Relaxed point defects in Bi2Mg4O9 (P-3c1)

Each is one defect in a periodic cell, named by the atoms that it adds and removes. Nearby atoms may have rearranged, and its site needn't be the most stable one. Unless it was free, the lattice is the bulk crystal's, which may come from another functional.

One Mg vacancy (Bi16Mg31O72, charge -1, atomic moments summing to 0.9 μB), loosely relaxed in r2SCAN:
119
Lattice="10.5745 0 0 5.2873 9.1578 0 0 0 14.2291" pbc="T T T"
Mg 5.295 3.054 0.224
Mg 7.929 7.636 0.224
Mg 13.218 7.626 0.223
Mg 10.576 3.052 0.255
O 8.674 0.129 1.143
O 3.484 2.869 1.143
O 8.996 6.162 1.143
O 3.399 0.137 1.17
O 1.068 1.549 1.159
O 6.353 1.57 1.171
O 8.742 2.882 1.159
O 6.046 4.716 1.17
O 11.345 4.726 1.16
O 3.708 6.146 1.17
O 6.115 7.457 1.168
O 11.404 7.451 1.171
Bi 5.29 -0.001 1.988
Bi 2.661 4.563 1.994
Bi 7.941 4.602 1.994
Bi 15.841 9.153 1.993
Mg 2.637 1.52 2.646
Mg 7.933 1.537 2.648
Mg 10.583 6.099 2.649
Mg 5.289 6.108 2.66
O 9.741 1.283 3.51
O 4.511 1.369 3.545
O 1.958 3.214 3.511
O 9.458 4.661 3.513
O 9.779 7.8 3.546
O 12.151 9.146 3.546
O 1.585 0.013 3.552
O 7.151 3.202 3.553
O 4.238 4.599 3.553
O 7.117 5.948 3.555
O 12.417 5.943 3.553
O 4.511 7.77 3.553
Mg 5.295 3.082 4.456
Mg 7.902 7.623 4.457
Mg 13.245 7.612 4.455
Bi 10.566 0.095 5.085
Bi 8.013 4.545 5.083
Bi 13.15 4.524 5.081
Bi 10.576 9.156 5.1
O 6.107 1.7 5.936
O 3.711 3.009 5.93
O 6.093 4.437 5.917
O 14.015 6.238 5.916
O 8.755 6.289 5.929
O 6.327 7.64 5.917
O 11.639 7.596 5.936
O 8.696 9.015 5.939
O 13.971 9.016 5.928
O 11.438 1.6 6.154
O 8.882 3.037 6.161
O 11.404 4.526 6.159
Mg 5.289 6.105 6.814
Mg 2.699 1.514 6.916
Mg 7.897 1.477 6.913
Mg 10.55 6.16 6.914
Mg 10.576 3.049 7.294
Mg 5.295 3.073 7.331
Mg 7.91 7.627 7.332
Mg 13.235 7.614 7.33
O 7.188 0.112 8.318
O 4.241 1.589 8.318
O 9.494 1.573 8.337
O 1.821 2.853 8.339
O 4.534 4.725 8.289
O 9.839 4.727 8.338
O 6.861 6.141 8.289
O 12.151 6.191 8.349
O 4.471 7.448 8.289
O 9.725 7.456 8.32
O 1.939 0.115 8.358
O 7.068 2.845 8.351
Bi 0.011 0.003 9.101
Bi 5.289 0 9.118
Bi 7.935 4.571 9.102
Bi 13.213 4.581 9.103
Mg 2.647 1.532 9.802
Mg 7.939 1.519 9.801
Mg 5.288 6.105 9.751
Mg 10.568 6.103 9.801
O 3.718 0.004 10.678
O 0.787 1.363 10.677
O 6.079 1.36 10.676
O 3.439 3.219 10.674
O 8.719 3.216 10.676
O 6.358 4.581 10.66
O 11.646 4.578 10.677
O 3.434 5.94 10.661
O 8.711 5.946 10.672
O 6.073 7.792 10.662
O 11.359 7.793 10.675
O 14.29 9.148 10.671
Mg 5.293 3.056 11.556
Mg 10.576 3.052 11.569
Mg 7.927 7.633 11.555
Mg 13.221 7.626 11.555
Bi 5.289 -0.001 12.234
Bi 2.65 4.578 12.226
Bi 7.931 4.583 12.225
Bi 5.285 9.153 12.224
O 4.459 1.711 13.03
O 9.747 1.71 13.032
O 6.864 3.002 13.024
O 12.152 3.006 13.031
O 4.549 4.447 13.028
O 9.828 4.441 13.031
O 7.095 6.293 13.028
O 12.388 6.291 13.024
O 9.508 7.582 13.029
O 14.796 7.575 13.027
O 7.187 9.021 13.023
O 12.474 9.021 13.029
Mg 2.642 1.528 13.988
Mg 7.936 1.528 13.988
Mg 5.29 6.106 13.995
Mg 10.575 6.102 13.988

One Bi vacancy (Bi15Mg32O72, charge -5), loosely relaxed in r2SCAN:
119
Lattice="10.5745 0 0 5.2873 9.1578 0 0 0 14.2291" pbc="T T T"
Mg 5.287 3.054 0.242
Mg 10.575 2.999 0.273
Mg 7.885 7.662 0.272
Mg 13.265 7.66 0.272
O 3.485 0.154 1.069
O 8.726 0.154 1.124
O 1.057 1.526 1.124
O 8.701 2.945 1.068
O 3.676 6.066 1.066
O 6.082 7.483 1.124
O 6.342 1.561 1.155
O 3.467 2.889 1.154
O 6.054 4.714 1.155
O 11.308 4.706 1.176
O 8.996 6.174 1.174
O 11.422 7.442 1.174
Bi 7.939 4.6 2.027
Bi 13.2 4.579 2.027
Bi 10.587 9.144 2.029
Bi 0.001 0.001 2.256
Mg 2.647 1.527 2.592
Mg 7.932 1.529 2.592
Mg 5.286 6.105 2.592
Mg 10.576 6.108 2.708
O 1.739 0.032 3.374
O 9.681 1.491 3.372
O 4.445 7.639 3.373
O 4.518 1.376 3.535
O 7.127 3.224 3.535
O 12.42 3.203 3.549
O 4.22 4.562 3.534
O 12.169 9.155 3.548
O 9.51 4.575 3.551
O 7.137 5.962 3.553
O 12.436 5.95 3.553
O 9.781 7.797 3.551
Mg 5.286 3.054 4.46
Mg 10.578 2.703 4.556
Mg 7.633 7.812 4.562
Mg 13.518 7.801 4.555
Bi 7.951 4.631 5.111
Bi 13.159 4.565 5.119
Bi 10.619 9.113 5.114
O 6.092 1.714 5.93
O 3.735 3.031 5.929
O 6.052 4.422 5.932
O 11.48 1.846 6.039
O 8.971 3.056 5.969
O 11.305 4.53 5.978
O 14.016 6.24 5.969
O 8.833 6.255 5.977
O 6.439 7.468 6.049
O 11.555 7.519 5.977
O 8.743 9.022 5.973
O 13.796 9 6.039
Mg 2.599 1.504 6.803
Mg 7.984 1.488 6.798
Mg 5.289 6.167 6.804
Mg 10.565 6.103 6.942
Mg 10.613 3.042 7.308
Mg 5.291 3.055 7.326
Mg 7.906 7.607 7.316
Mg 13.197 7.667 7.304
O 7.143 0.136 8.342
O 4.206 1.605 8.323
O 7.088 2.845 8.324
O 1.829 2.904 8.342
O 4.573 4.719 8.323
O 6.886 6.125 8.35
O 1.957 0.135 8.364
O 9.481 1.625 8.358
O 9.87 4.692 8.368
O 12.146 6.207 8.367
O 4.422 7.399 8.36
O 9.697 7.419 8.373
Bi 0.001 -0.001 8.993
Bi 5.252 0.003 9.114
Bi 7.945 4.553 9.116
Bi 13.235 4.61 9.112
Mg 2.63 1.548 9.769
Mg 7.92 1.506 9.767
Mg 5.31 6.109 9.77
Mg 10.575 6.107 9.817
O 11.35 1.377 10.641
O 6.089 7.799 10.644
O 14.282 9.146 10.641
O 3.7 0.015 10.691
O 6.067 1.369 10.698
O 3.438 3.223 10.699
O 8.713 3.201 10.69
O 6.357 4.571 10.7
O 11.649 4.595 10.708
O 3.447 5.949 10.691
O 8.727 5.931 10.708
O 11.346 7.794 10.707
Mg 5.287 3.053 11.574
Mg 10.585 3.053 11.564
Mg 7.924 7.626 11.565
Mg 13.214 7.644 11.564
Bi 5.275 0.007 12.249
Bi 10.573 0.003 12.173
Bi 2.653 4.59 12.251
Bi 7.933 4.568 12.251
O 4.438 1.733 13.025
O 9.738 1.723 12.983
O 6.856 2.981 13.024
O 12.151 3.009 13.034
O 9.841 4.448 13.033
O 4.568 4.451 13.025
O 7.102 6.289 13.034
O 12.378 6.303 13.033
O 9.503 7.573 13.034
O 14.79 7.576 12.982
O 7.195 9.025 12.982
O 12.469 9.023 13.033
Mg 2.611 1.522 14.004
Mg 7.954 1.503 14.004
Mg 5.298 6.14 14.003
Mg 10.575 6.108 14.027

One Bi vacancy (Bi15Mg32O72, charge -3, atomic moments summing to 1.7 μB), loosely relaxed in r2SCAN:
119
Lattice="10.5745 0 0 5.2873 9.1578 0 0 0 14.2291" pbc="T T T"
Mg 5.287 3.055 0.237
Mg 10.577 2.997 0.278
Mg 7.882 7.66 0.278
Mg 13.265 7.661 0.278
O 3.476 0.153 1.084
O 8.729 0.152 1.139
O 1.056 1.523 1.141
O 8.706 2.935 1.083
O 3.681 6.072 1.082
O 6.08 7.486 1.139
O 6.341 1.565 1.159
O 3.471 2.886 1.161
O 6.051 4.711 1.16
O 11.305 4.707 1.184
O 8.999 6.174 1.184
O 11.421 7.439 1.184
Bi 7.937 4.597 2.008
Bi 13.202 4.576 2.008
Bi 10.588 9.147 2.011
Bi 5.286 9.157 2.287
Mg 2.641 1.526 2.597
Mg 7.933 1.524 2.595
Mg 5.288 6.109 2.594
Mg 10.576 6.106 2.698
O 1.731 0.047 3.42
O 9.669 1.476 3.416
O 4.466 7.635 3.421
O 4.518 1.372 3.54
O 7.127 3.227 3.538
O 4.217 4.561 3.539
O 7.148 5.951 3.547
O 12.155 9.151 3.549
O 12.423 3.217 3.551
O 9.516 4.564 3.558
O 12.441 5.959 3.559
O 9.771 7.793 3.559
Mg 10.549 2.8 4.484
Mg 5.286 3.053 4.454
Mg 13.449 7.736 4.485
Mg 7.741 7.778 4.477
Bi 7.946 4.606 5.096
Bi 13.185 4.579 5.103
Bi 10.596 9.132 5.099
O 6.098 1.704 5.934
O 3.712 3.024 5.932
O 6.05 4.432 5.932
O 11.466 1.863 5.996
O 8.971 3.051 5.973
O 11.323 4.472 5.964
O 14.026 6.247 5.973
O 8.775 6.286 5.953
O 6.467 7.436 5.988
O 11.62 7.566 5.954
O 8.731 9.024 5.974
O 13.793 8.999 5.994
Mg 2.627 1.509 6.839
Mg 7.956 1.521 6.838
Mg 5.277 6.124 6.843
Mg 10.572 6.107 6.907
Mg 5.286 3.053 7.332
Mg 10.578 3.056 7.346
Mg 13.216 7.636 7.346
Mg 7.935 7.634 7.352
O 1.916 0.142 8.328
O 7.165 0.135 8.344
O 4.214 1.591 8.323
O 9.492 1.595 8.331
O 1.819 2.888 8.343
O 7.09 2.86 8.321
O 4.555 4.715 8.322
O 9.843 4.715 8.34
O 6.876 6.143 8.341
O 12.147 6.175 8.342
O 4.453 7.43 8.327
O 9.733 7.437 8.342
Bi 5.272 0.007 9.123
Bi 10.572 0.006 9.08
Bi 2.652 4.593 9.122
Bi 7.935 4.567 9.122
Mg 2.635 1.539 9.777
Mg 7.924 1.517 9.778
Mg 5.299 6.11 9.777
Mg 10.574 6.108 9.806
O 3.704 0.006 10.677
O 6.067 1.367 10.686
O 11.356 1.368 10.664
O 3.434 3.223 10.686
O 8.719 3.21 10.676
O 6.359 4.577 10.684
O 11.649 4.59 10.69
O 8.721 5.935 10.689
O 3.437 5.951 10.676
O 6.078 7.801 10.663
O 11.349 7.798 10.691
O 14.287 9.156 10.664
Mg 5.286 3.055 11.567
Mg 10.583 3.056 11.571
Mg 7.927 7.626 11.571
Mg 13.211 7.641 11.571
Bi 10.573 0.002 12.239
Bi 2.652 4.591 12.249
Bi 7.935 4.568 12.25
Bi 5.273 0.005 12.25
O 4.438 1.731 13.021
O 9.733 1.73 12.992
O 6.856 2.982 13.019
O 12.152 3.013 13.035
O 9.84 4.447 13.035
O 4.565 4.451 13.019
O 7.106 6.287 13.036
O 12.378 6.301 13.035
O 9.503 7.573 13.034
O 14.784 7.567 12.991
O 7.204 9.024 12.992
O 12.463 9.02 13.035
Mg 2.612 1.525 14.007
Mg 7.949 1.502 14.006
Mg 5.3 6.136 14.007
Mg 10.575 6.107 14.022

One Bi vacancy (Bi15Mg32O72, charge -4, atomic moments summing to 0.8 μB), loosely relaxed in r2SCAN:
119
Lattice="10.5745 0 0 5.2873 9.1578 0 0 0 14.2291" pbc="T T T"
Mg 5.287 3.054 0.237
Mg 10.574 2.999 0.272
Mg 7.883 7.66 0.273
Mg 13.264 7.661 0.272
O 3.477 0.154 1.076
O 8.726 0.153 1.133
O 1.056 1.527 1.132
O 8.703 2.939 1.074
O 3.678 6.069 1.073
O 6.079 7.486 1.131
O 6.341 1.564 1.158
O 3.47 2.886 1.159
O 6.048 4.712 1.158
O 11.303 4.706 1.181
O 8.999 6.177 1.179
O 11.424 7.437 1.181
Bi 7.938 4.599 2.008
Bi 13.199 4.578 2.009
Bi 10.584 9.143 2.007
Bi 0.001 0.003 2.271
Mg 2.646 1.527 2.592
Mg 7.929 1.531 2.592
Mg 5.286 6.105 2.591
Mg 10.573 6.106 2.702
O 1.73 0.049 3.401
O 9.668 1.481 3.4
O 4.455 7.636 3.394
O 4.521 1.374 3.534
O 7.131 3.232 3.54
O 12.423 3.213 3.549
O 4.216 4.56 3.536
O 9.51 4.57 3.557
O 7.142 5.956 3.55
O 12.437 5.952 3.555
O 9.775 7.798 3.552
O 12.157 9.154 3.55
Mg 10.561 2.759 4.515
Mg 5.291 3.053 4.458
Mg 7.66 7.795 4.527
Mg 13.477 7.758 4.505
Bi 7.949 4.63 5.117
Bi 13.178 4.575 5.112
Bi 10.589 9.123 5.11
O 6.102 1.702 5.931
O 3.719 3.022 5.928
O 6.05 4.422 5.932
O 11.458 1.858 6.017
O 8.972 3.058 5.971
O 11.325 4.5 5.977
O 14.025 6.247 5.969
O 8.821 6.28 5.96
O 6.438 7.456 6.023
O 11.618 7.567 5.967
O 8.723 9.024 5.969
O 13.816 9.003 6.011
Mg 2.603 1.506 6.824
Mg 7.968 1.52 6.832
Mg 5.29 6.145 6.826
Mg 10.581 6.113 6.92
Mg 5.288 3.052 7.329
Mg 10.591 3.053 7.335
Mg 7.91 7.614 7.329
Mg 13.219 7.642 7.344
O 1.938 0.139 8.345
O 7.163 0.133 8.345
O 4.211 1.595 8.317
O 9.487 1.606 8.344
O 7.087 2.849 8.323
O 1.822 2.891 8.343
O 4.564 4.715 8.318
O 9.859 4.707 8.35
O 6.882 6.13 8.348
O 4.437 7.412 8.349
O 9.717 7.431 8.349
O 12.148 6.19 8.354
Bi 5.292 9.157 9.049
Bi 5.263 0.005 9.116
Bi 2.659 4.598 9.118
Bi 7.942 4.557 9.121
Mg 2.634 1.54 9.774
Mg 7.926 1.511 9.775
Mg 5.305 6.107 9.775
Mg 10.574 6.107 9.808
O 3.703 0.007 10.682
O 6.067 1.366 10.686
O 11.356 1.371 10.657
O 3.435 3.221 10.69
O 8.718 3.204 10.684
O 6.358 4.572 10.693
O 11.65 4.591 10.695
O 3.442 5.949 10.684
O 8.725 5.932 10.699
O 6.083 7.797 10.659
O 11.349 7.797 10.693
O 14.286 9.15 10.657
Mg 5.287 3.053 11.568
Mg 10.585 3.054 11.568
Mg 7.926 7.624 11.568
Mg 13.213 7.641 11.567
Bi 0 0.001 12.213
Bi 5.271 0.005 12.249
Bi 2.654 4.592 12.251
Bi 7.934 4.565 12.252
O 4.436 1.734 13.021
O 9.734 1.728 12.99
O 6.854 2.975 13.022
O 12.151 3.01 13.035
O 4.57 4.45 13.022
O 9.844 4.447 13.033
O 7.103 6.288 13.036
O 12.375 6.305 13.033
O 9.501 7.57 13.036
O 14.785 7.568 12.99
O 7.203 9.024 12.989
O 12.467 9.022 13.033
Mg 2.612 1.524 14.002
Mg 7.951 1.502 14.003
Mg 5.299 6.136 14.002
Mg 10.574 6.107 14.022

One Bi vacancy (Bi15Mg32O72, charge -2, atomic moments summing to 0.8 μB), loosely relaxed in r2SCAN:
119
Lattice="10.5745 0 0 5.2873 9.1578 0 0 0 14.2291" pbc="T T T"
Mg 5.287 3.054 0.234
Mg 10.58 2.997 0.281
Mg 7.879 7.657 0.281
Mg 13.264 7.665 0.28
O 3.462 0.149 1.102
O 8.716 2.926 1.101
O 3.683 6.086 1.1
O 8.731 0.15 1.159
O 1.052 1.523 1.16
O 6.344 1.569 1.16
O 3.474 2.881 1.16
O 6.044 4.712 1.16
O 11.308 4.71 1.184
O 9 6.17 1.185
O 11.417 7.439 1.184
O 6.08 7.489 1.16
Bi 7.929 4.593 1.999
Bi 13.207 4.571 2.001
Bi 10.589 9.153 1.997
Bi 10.573 0.002 2.304
Mg 2.635 1.524 2.603
Mg 7.939 1.521 2.602
Mg 5.288 6.115 2.602
Mg 10.575 6.107 2.683
O 1.717 0.065 3.471
O 4.514 1.372 3.539
O 9.66 1.456 3.47
O 7.131 3.224 3.54
O 12.423 3.225 3.542
O 4.219 4.564 3.54
O 7.156 5.946 3.54
O 4.484 7.639 3.468
O 12.145 9.147 3.54
O 9.518 4.569 3.56
O 12.434 5.959 3.56
O 9.772 7.791 3.56
Mg 10.533 2.871 4.424
Mg 5.288 3.053 4.448
Mg 13.397 7.687 4.423
Mg 7.795 7.76 4.426
Bi 7.936 4.593 5.087
Bi 13.205 4.576 5.087
Bi 10.586 9.149 5.088
O 6.092 1.706 5.937
O 11.52 1.955 5.947
O 3.718 3.029 5.935
O 6.052 4.424 5.936
O 6.508 7.364 5.947
O 13.692 8.999 5.946
O 8.975 3.045 5.972
O 11.334 4.441 5.96
O 8.752 6.285 5.956
O 14.026 6.253 5.971
O 11.643 7.597 5.957
O 8.725 9.022 5.973
Mg 2.675 1.523 6.863
Mg 7.918 1.556 6.863
Mg 5.27 6.083 6.862
Mg 10.575 6.107 6.905
Mg 5.287 3.055 7.342
Mg 10.557 3.072 7.371
Mg 7.955 7.64 7.372
Mg 13.213 7.609 7.373
O 1.89 0.149 8.286
O 7.175 0.135 8.339
O 4.221 1.587 8.326
O 9.503 1.564 8.284
O 1.815 2.879 8.338
O 7.091 2.866 8.326
O 4.548 4.712 8.325
O 9.832 4.724 8.334
O 6.872 6.15 8.337
O 12.144 6.157 8.335
O 9.747 7.442 8.334
O 4.47 7.451 8.286
Bi 5.283 0.007 9.136
Bi 10.574 0.003 9.11
Bi 2.649 4.582 9.134
Bi 7.928 4.576 9.135
Mg 2.639 1.535 9.781
Mg 7.927 1.521 9.78
Mg 5.295 6.108 9.78
Mg 10.575 6.107 9.808
O 3.703 0.001 10.669
O 9.001 0 10.665
O 6.072 1.367 10.685
O 11.359 1.366 10.664
O 3.432 3.22 10.684
O 8.723 3.21 10.669
O 6.357 4.579 10.684
O 11.646 4.587 10.688
O 8.721 5.939 10.689
O 14.008 5.953 10.669
O 6.075 7.798 10.665
O 11.354 7.796 10.689
Mg 5.287 3.055 11.567
Mg 10.582 3.056 11.576
Mg 7.928 7.626 11.576
Mg 13.213 7.639 11.575
Bi 5.275 0.006 12.246
Bi 2.652 4.589 12.247
Bi 7.932 4.57 12.247
Bi 10.573 0.002 12.252
O 4.439 1.727 13.021
O 9.733 1.731 12.998
O 6.859 2.984 13.019
O 12.15 3.01 13.037
O 9.837 4.444 13.035
O 4.562 4.452 13.019
O 7.104 6.29 13.038
O 12.381 6.299 13.035
O 9.502 7.577 13.036
O 14.784 7.566 12.997
O 7.205 9.023 12.997
O 12.467 9.02 13.037
Mg 2.612 1.524 14.012
Mg 7.95 1.503 14.012
Mg 5.299 6.136 14.013
Mg 10.574 6.107 14.015

One interstitial O atom (Bi16Mg32O73, charge -2), loosely relaxed in r2SCAN:
121
Lattice="10.5745 0 0 5.2873 9.1578 0 0 0 14.2291" pbc="T T T"
O 0.599 0.855 0.044
Mg 5.246 3.048 0.225
Mg 7.907 7.626 0.159
Mg 13.228 7.647 0.246
Mg 10.589 2.918 0.283
O 3.304 0.145 1.19
O 8.638 0.144 1.218
O 6.297 1.565 1.179
O 3.436 2.847 1.181
O 8.7 2.855 1.15
O 6.016 4.708 1.174
O 11.34 4.735 1.184
O 3.697 6.139 1.172
O 8.988 6.146 1.172
O 6.116 7.451 1.212
O 11.377 7.458 1.184
Bi 10.607 0.114 1.946
O 11.426 2.046 1.998
Bi 2.651 4.573 2.025
Bi 7.915 4.573 1.977
Bi 10.513 9.154 1.987
Mg 7.898 1.493 2.65
Mg 5.29 6.156 2.64
Mg 10.578 6.099 2.652
Mg 2.626 1.548 2.761
O 7.132 3.206 3.543
O 9.516 4.55 3.529
O 9.761 7.785 3.547
O 15.067 7.787 3.549
O 12.106 9.139 3.546
O 4.489 1.368 3.568
O 4.255 4.614 3.558
O 7.155 5.925 3.551
O 12.429 5.965 3.558
O 6.874 9.125 3.601
O 9.625 1.296 3.688
O 1.958 3.277 3.687
Mg 10.605 2.971 4.32
Mg 13.228 7.644 4.429
Mg 5.284 3.068 4.455
Mg 7.915 7.615 4.458
Bi 7.951 4.556 5.093
Bi 10.58 9.145 5.107
Bi 15.839 9.124 5.091
Bi 2.662 4.608 5.156
O 6.129 1.693 5.918
O 11.41 1.684 5.903
O 8.998 3 5.933
O 6.06 4.434 5.933
O 11.33 4.445 5.941
O 8.764 6.275 5.913
O 14.074 6.306 5.943
O 6.358 7.569 5.937
O 11.638 7.569 5.922
O 8.693 9.01 5.933
O 3.734 3.014 5.955
O 13.958 8.985 5.96
Mg 2.64 1.518 6.871
Mg 7.951 1.509 6.878
Mg 5.309 6.103 6.892
Mg 10.573 6.089 6.871
Mg 5.294 3.037 7.34
Mg 10.585 3.03 7.309
Mg 7.928 7.631 7.346
Mg 13.239 7.623 7.352
O 1.885 0.128 8.301
O 7.192 0.126 8.288
O 4.232 1.559 8.285
O 9.529 1.553 8.297
O 7.098 2.846 8.286
O 1.825 2.864 8.288
O 4.549 4.701 8.302
O 9.83 4.702 8.278
O 6.877 6.141 8.295
O 12.166 6.136 8.291
O 4.469 7.432 8.3
O 9.757 7.434 8.278
Bi 2.652 4.564 9.116
Bi 7.932 4.559 9.091
Bi 10.593 9.145 9.097
Bi 5.283 9.134 9.182
Mg 2.642 1.5 9.765
Mg 7.952 1.5 9.791
Mg 5.287 6.102 9.783
Mg 10.583 6.094 9.758
O 8.707 3.228 10.609
O 8.733 5.918 10.641
O 11.391 7.774 10.649
O 9.032 9.118 10.601
O 0.815 1.375 10.67
O 6.079 1.354 10.665
O 3.427 3.194 10.667
O 6.353 4.565 10.658
O 11.635 4.567 10.657
O 3.428 5.92 10.671
O 6.057 7.763 10.657
O 14.29 9.144 10.654
Mg 10.545 3.042 11.531
Mg 7.921 7.571 11.457
Mg 5.282 3.039 11.56
Mg 13.273 7.65 11.577
Bi 7.938 4.541 12.219
Bi 13.196 4.567 12.23
Bi 10.558 9.118 12.203
Bi 0.071 0.086 12.368
O 9.478 1.813 12.748
O 7.421 8.922 12.768
O 4.45 1.68 13.024
O 6.81 3.009 13.029
O 12.134 2.986 13.033
O 4.516 4.432 13.036
O 9.831 4.444 13.033
O 7.095 6.242 13.023
O 12.396 6.285 13.038
O 9.566 7.517 13.026
O 14.806 7.603 13.037
O 12.438 8.998 13.044
Mg 2.604 1.435 13.91
Mg 7.894 1.517 13.953
Mg 5.276 6.12 13.99
Mg 10.591 6.075 13.998

One interstitial O atom (Bi16Mg32O73, charge -1, atomic moments summing to 0.9 μB), loosely relaxed in r2SCAN:
121
Lattice="10.5745 0 0 5.2873 9.1578 0 0 0 14.2291" pbc="T T T"
O 0.811 0.754 0.154
Mg 5.266 3.047 0.226
Mg 10.551 3.001 0.221
Mg 7.903 7.642 0.178
Mg 13.225 7.642 0.243
O 3.337 0.149 1.185
O 8.653 0.145 1.211
O 6.32 1.566 1.18
O 3.443 2.844 1.17
O 8.704 2.872 1.154
O 6.013 4.694 1.185
O 11.317 4.741 1.167
O 3.691 6.135 1.18
O 8.984 6.157 1.173
O 6.121 7.397 1.24
O 11.387 7.457 1.182
O 11.421 2.008 1.804
Bi 10.583 0.022 1.973
Bi 7.913 4.584 1.985
Bi 13.202 4.564 1.999
Bi 10.536 9.155 1.99
Mg 2.639 1.541 2.72
Mg 7.912 1.51 2.654
Mg 5.273 6.108 2.655
Mg 10.567 6.1 2.651
O 9.503 4.561 3.541
O 9.763 7.786 3.547
O 12.12 9.144 3.55
O 9.697 1.311 3.645
O 4.489 1.363 3.562
O 1.885 3.24 3.625
O 7.132 3.206 3.55
O 4.219 4.576 3.553
O 7.136 5.927 3.561
O 12.42 5.945 3.554
O 4.491 7.778 3.561
O 6.853 9.144 3.569
Mg 10.567 3.016 4.434
Mg 7.912 7.62 4.448
Mg 13.215 7.63 4.439
Mg 5.281 3.052 4.452
Bi 7.931 4.562 5.102
Bi 13.216 4.584 5.126
Bi 10.57 9.144 5.107
Bi 15.835 9.132 5.12
O 6.117 1.693 5.922
O 11.399 1.687 5.925
O 3.711 3.004 5.936
O 8.993 3 5.933
O 6.037 4.432 5.928
O 11.317 4.431 5.93
O 8.754 6.277 5.916
O 14.052 6.286 5.93
O 6.352 7.569 5.929
O 11.633 7.568 5.919
O 8.676 9.011 5.922
O 13.948 8.993 5.948
Mg 2.636 1.515 6.877
Mg 7.937 1.512 6.881
Mg 5.29 6.099 6.885
Mg 10.568 6.088 6.869
Mg 5.285 3.039 7.34
Mg 10.576 3.031 7.344
Mg 7.925 7.628 7.345
Mg 13.225 7.618 7.348
O 1.882 0.126 8.302
O 7.194 0.125 8.291
O 4.225 1.561 8.283
O 9.517 1.553 8.303
O 7.094 2.849 8.29
O 1.82 2.863 8.296
O 4.543 4.702 8.3
O 9.826 4.702 8.285
O 6.869 6.141 8.294
O 12.157 6.133 8.288
O 4.459 7.437 8.298
O 9.752 7.436 8.28
Bi 2.649 4.567 9.116
Bi 7.929 4.559 9.094
Bi 10.589 9.148 9.09
Bi 5.281 9.138 9.164
Mg 2.645 1.505 9.767
Mg 7.947 1.504 9.786
Mg 5.285 6.101 9.777
Mg 10.583 6.097 9.757
O 8.707 3.22 10.632
O 8.731 5.916 10.642
O 11.394 7.779 10.648
O 9.033 9.125 10.607
O 9.019 0.007 10.687
O 0.806 1.377 10.672
O 6.081 1.354 10.658
O 3.429 3.2 10.668
O 6.353 4.57 10.659
O 11.639 4.574 10.66
O 3.432 5.93 10.67
O 6.052 7.774 10.663
Mg 10.554 3.054 11.528
Mg 7.931 7.575 11.453
Mg 5.286 3.04 11.557
Mg 13.27 7.649 11.575
Bi 7.932 4.556 12.22
Bi 13.205 4.572 12.226
Bi 10.576 9.124 12.198
Bi 0.074 0.077 12.343
O 7.401 8.95 12.759
O 9.584 1.803 12.867
O 4.474 1.689 13.019
O 6.832 3.007 13.027
O 12.143 2.993 13.038
O 4.523 4.434 13.038
O 9.833 4.456 13.024
O 7.095 6.26 13.023
O 12.405 6.292 13.037
O 9.546 7.544 13.019
O 12.456 9.006 13.042
O 14.825 7.618 13.057
Mg 2.665 1.471 13.911
Mg 7.9 1.522 13.969
Mg 5.283 6.106 14.001
Mg 10.585 6.1 13.99
